Relaxed crystal structures

Bi3InO7 (C2221), relaxed in r2SCAN+rVV10:
{"group": "C222_1", "cell": {"a": 7.784, "b": 10.609, "c": 7.615}, "sites": [["Bi", "4a", 0.0389, 0, 0], ["Bi", "8c", 0.2311, 0.2658, 0.7637], ["In", "4a", 0.5075, 0, 0], ["O", "4b", 0, 0.1495, 0.25], ["O", "4b", 0, 0.5915, 0.25], ["O", "4b", 0, 0.8507, 0.25], ["O", "8c", 0.2005, 0.3586, 0.0405], ["O", "8c", 0.2187, 0.3837, 0.4491]]}

In2Ge2O7 (C2/m), relaxed in r2SCAN+rVV10:
{"group": "C2/m", "cell": {"a": 6.69, "b": 8.782, "c": 4.93, "beta": 102.31}, "sites": [["In", "4g", 0, 0.3063, 0], ["Ge", "4i", 0.2347, 0, 0.4082], ["O", "2c", 0, 0, 0.5], ["O", "4i", 0.4091, 0, 0.728], ["O", "8j", 0.2408, 0.1663, 0.2132]]}

In2Ge2O7 (C2/m), relaxed in r2SCANh:
{"group": "C2/m", "cell": {"a": 6.677, "b": 8.8, "c": 4.932, "beta": 102.51}, "sites": [["In", "4g", 0, 0.3074, 0], ["Ge", "4i", 0.2337, 0, 0.4068], ["O", "2c", 0, 0, 0.5], ["O", "4i", 0.4086, 0, 0.7265], ["O", "8j", 0.2395, 0.165, 0.2109]]}

InVO4 (P2/c), relaxed in r2SCAN+rVV10:
{"group": "P2/c", "cell": {"a": 4.729, "b": 5.602, "c": 4.932, "beta": 92.3}, "sites": [["In", "2e", 0, 0.2015, 0.25], ["V", "2f", 0.5, 0.6813, 0.25], ["O", "4g", 0.2514, 0.1218, 0.611], ["O", "4g", 0.2888, 0.4043, 0.0432]]}

Sr3InRhO6 (R-3c), relaxed in r2SCAN+rVV10:
{"group": "R-3c", "cell": {"a": 9.588, "c": 11.392}, "sites": [["Sr", "18e", 0.3698, 0, 0.25], ["In", "6a", 0, 0, 0.25], ["Rh", "6b", 0, 0, 0], ["O", "36f", 0.0209, 0.1754, 0.3851]]}
